Relaxed structures: P42/m PdS(110) on P6222 CrSi2(10-10)

1 cell of PdS(110) on 2 of CrSi2(10-10), with [001] along [0001]; the film is strained by −4.3% and −4.6% in the plane and +5.3% along its normal. The learned potential PET-MAD placed the film on the substrate, for up to three pairs of terminations. DFT then relaxed up to 6 Å on each side of the interface, with the rest of the substrate held and the rest of the film rigid, and the same atoms of each slab alone.

The interface (36 Cr, 40 Pd, 40 S and 72 Si atoms), relaxed in r2SCAN+rVV10:
188
Lattice="0 6.3101 0 -8.7215 0 0 0 0 60.48" pbc="T T F"
Cr -7.612 0.028 6.795
Cr -3.251 0.028 6.795
Si -6.576 2.088 7.202
Si -2.215 2.088 7.202
Si -5.408 0.008 7.741
Si -1.047 0.008 7.741
Si -7.829 4.188 7.701
Si -3.469 4.188 7.701
Cr -4.383 2.137 8.557
Cr -0.023 2.137 8.557
Si -7.596 6.266 9.1
Si -3.236 6.266 9.1
Si -5.481 4.228 9.175
Si -1.12 4.228 9.175
Si -6.55 2.101 9.715
Si -2.189 2.101 9.715
Cr -7.633 4.21 10.448
Cr -3.273 4.21 10.448
Cr -5.445 6.309 10.43
Cr -1.084 6.309 10.43
Si -4.366 2.105 11.025
Si -0.005 2.105 11.025
Si -7.638 0.006 11.649
Si -3.277 0.006 11.649
Si -5.443 4.206 11.671
Si -1.082 4.206 11.671
Cr -6.541 2.103 12.299
Cr -2.18 2.103 12.299
Si -5.448 0 12.927
Si -1.087 0 12.927
Si -7.635 4.207 12.927
Si -3.274 4.207 12.927
Si -4.361 2.103 13.554
Si 0 2.103 13.554
Cr -7.631 0 14.187
Cr -3.271 0 14.187
Cr -5.451 4.207 14.187
Cr -1.09 4.207 14.187
Si -6.541 2.103 14.82
Si -2.18 2.103 14.82
Si -5.454 0 15.448
Si -1.093 0 15.448
Si -7.628 4.207 15.448
Si -3.267 4.207 15.448
Cr -4.361 2.103 16.076
Cr 0 2.103 16.076
Si -7.628 0 16.703
Si -3.267 0 16.703
Si -5.454 4.207 16.703
Si -1.093 4.207 16.703
Si -6.541 2.103 17.331
Si -2.18 2.103 17.331
Cr -5.451 0 17.964
Cr -1.09 0 17.964
Cr -7.631 4.207 17.964
Cr -3.271 4.207 17.964
Si -4.361 2.103 18.597
Si 0 2.103 18.597
Si -7.635 0 19.224
Si -3.274 0 19.224
Si -5.448 4.207 19.224
Si -1.087 4.207 19.224
Cr -6.541 2.103 19.852
Cr -2.18 2.103 19.852
Si -5.448 0 20.48
Si -1.087 0 20.48
Si -7.635 4.207 20.48
Si -3.274 4.207 20.48
Si -4.361 2.103 21.107
Si 0 2.103 21.107
Cr -7.631 0 21.74
Cr -3.271 0 21.74
Cr -5.451 4.207 21.74
Cr -1.09 4.207 21.74
Si -6.541 2.103 22.374
Si -2.18 2.103 22.374
Si -5.454 0 23.001
Si -1.093 0 23.001
Si -7.628 4.207 23.001
Si -3.267 4.207 23.001
Cr -8.718 2.108 23.632
Cr -4.36 2.106 23.624
Si -7.629 0.003 24.249
Si -3.266 0.009 24.257
Si -5.457 4.199 24.255
Si -1.087 4.205 24.254
Si -6.556 2.101 24.907
Si -2.158 2.1 24.872
Cr -7.628 4.208 25.529
Cr -3.271 4.214 25.486
Cr -5.454 6.305 25.512
Cr -1.077 6.306 25.504
Si -4.364 2.119 26.147
Si -8.712 2.094 26.289
Si -7.601 0 26.747
Si -3.304 0.023 26.77
Si -5.498 4.211 26.776
Si -1.072 4.207 26.782
Cr -2.212 2.109 27.341
Cr -6.51 2.086 27.42
Si -3.312 4.162 27.934
Si -1.125 0.022 28.053
Si -7.688 4.049 28.097
Si -5.403 6.264 28.119
Si -4.375 2.038 28.666
Cr -5.367 4.14 29.215
Cr -1.177 4.161 29.169
Pd -7.67 6.236 29.177
S -1.584 1.927 29.506
Si -8.087 2.408 29.787
S -3.258 4.516 30.152
Pd -4.212 2.502 31.035
Pd -2.299 0.033 31.118
S -5.676 0.818 31.286
S -5.857 4.317 31.398
Pd -8.089 4.236 31.766
Pd -7.797 1.379 31.915
S -1.503 4.629 32.548
S -1.286 1.294 32.687
Pd -4.839 5.885 32.99
Pd -2.729 2.882 33.413
S -7.469 1.283 34.34
S -7.535 4.313 34.26
Pd -5.804 2.805 34.388
Pd -1.38 6.007 34.443
S -4.098 1.281 34.478
S -4.125 4.329 34.536
Pd -0.161 2.8 35.423
Pd -6.863 5.951 35.786
S -1.422 1.071 36.272
S -1.419 4.526 36.271
Pd -3.66 1.198 36.824
Pd -3.659 4.391 36.822
S -5.9 1.065 37.368
S -5.901 4.516 37.366
Pd -0.458 5.95 37.857
Pd -7.118 2.79 38.21
S -3.186 1.297 39.132
S -3.184 4.302 39.128
Pd -1.48 2.797 39.221
Pd -5.839 5.949 39.22
S -8.498 1.292 39.317
S -8.493 4.295 39.314
Pd -4.562 2.8 40.239
Pd -2.502 5.951 40.588
S -5.783 1.071 41.074
S -5.78 4.526 41.073
Pd -8.021 1.198 41.626
Pd -8.019 4.391 41.623
S -1.54 1.065 42.169
S -1.54 4.516 42.167
Pd -4.819 5.95 42.659
Pd -2.757 2.79 43.012
S -7.547 1.297 43.934
S -7.545 4.302 43.93
Pd -5.841 2.797 44.023
Pd -1.478 5.949 44.021
S -4.138 1.292 44.119
S -4.132 4.295 44.116
Pd -0.201 2.8 45.041
Pd -6.863 5.951 45.389
S -1.422 1.071 45.876
S -1.419 4.526 45.875
Pd -3.66 1.198 46.428
Pd -3.659 4.391 46.425
S -5.9 1.065 46.971
S -5.901 4.516 46.969
Pd -0.458 5.95 47.461
Pd -7.118 2.79 47.814
S -3.221 1.267 48.765
Pd -1.539 2.797 48.847
S -3.224 4.324 48.762
Pd -5.908 5.943 48.799
S -8.56 1.305 48.878
S -8.555 4.286 48.877
Pd -4.647 2.793 49.765
Pd -2.576 5.948 50.306
S -5.955 1.133 50.681
S -5.957 4.447 50.688
Pd -8.187 1.318 51.174
Pd -8.188 4.256 51.175
S -1.619 1.082 51.897
S -1.62 4.503 51.896
Pd -5.049 5.947 52.247
Pd -5.755 2.786 52.525
Pd -2.963 2.794 52.655
S -4.478 1.297 53.719
S -4.487 4.282 53.72

The strained slab of P42/m PdS(110) alone (40 Pd and 40 S atoms), relaxed in r2SCAN+rVV10:
80
Lattice="0 6.3101 0 -8.7215 0 0 0 0 38.4" pbc="T T F"
S -3.012 1.178 7.082
S -3.013 4.41 7.082
Pd -4.678 5.949 7.605
Pd -4.138 2.794 8.328
Pd -2.03 5.949 8.542
S -5.577 1.153 9.124
S -5.578 4.435 9.123
Pd -7.808 1.313 9.732
Pd -7.809 4.276 9.731
S -1.295 1.108 10.179
S -1.296 4.482 10.181
Pd -4.7 5.949 10.693
Pd -2.589 2.794 11.005
S -7.438 1.323 12.005
Pd -5.71 2.794 12.039
S -7.437 4.266 12.003
Pd -1.363 5.951 12.016
S -4.001 1.298 12.128
S -4 4.289 12.127
Pd -0.129 2.796 13.095
Pd -6.821 5.949 13.407
S -1.379 1.069 13.893
S -1.376 4.524 13.893
Pd -3.618 1.197 14.445
Pd -3.616 4.389 14.443
S -5.858 1.063 14.989
S -5.859 4.514 14.987
Pd -0.416 5.948 15.478
Pd -7.076 2.788 15.831
S -3.142 4.3 16.749
S -3.144 1.295 16.753
Pd -1.438 2.795 16.842
Pd -5.796 5.947 16.841
S -8.456 1.29 16.938
S -8.45 4.293 16.935
Pd -4.519 2.798 17.86
Pd -2.46 5.949 18.209
S -5.74 1.069 18.695
S -5.737 4.524 18.694
Pd -7.979 1.197 19.247
Pd -7.977 4.389 19.245
S -1.497 1.063 19.79
S -1.498 4.514 19.789
Pd -4.777 5.948 20.28
Pd -2.715 2.788 20.633
S -7.504 1.295 21.555
Pd -5.798 2.795 21.644
S -7.503 4.3 21.551
Pd -1.435 5.947 21.642
S -4.095 1.29 21.74
S -4.089 4.293 21.737
Pd -0.159 2.798 22.662
Pd -6.821 5.949 23.01
S -1.379 1.069 23.497
S -1.376 4.524 23.496
Pd -3.618 1.197 24.049
Pd -3.616 4.389 24.046
S -5.858 1.063 24.592
S -5.859 4.514 24.59
Pd -0.416 5.948 25.082
Pd -7.076 2.788 25.435
S -3.179 1.265 26.386
S -3.181 4.322 26.383
Pd -5.866 5.941 26.42
S -8.517 1.303 26.499
Pd -1.496 2.795 26.468
S -8.512 4.284 26.498
Pd -4.604 2.791 27.386
Pd -2.534 5.946 27.927
S -5.912 1.131 28.302
S -5.915 4.445 28.309
Pd -8.144 1.316 28.795
Pd -8.146 4.255 28.796
S -1.576 1.08 29.518
S -1.578 4.501 29.517
Pd -5.007 5.945 29.868
Pd -5.713 2.784 30.146
Pd -2.921 2.792 30.276
S -4.435 1.295 31.34
S -4.445 4.279 31.341
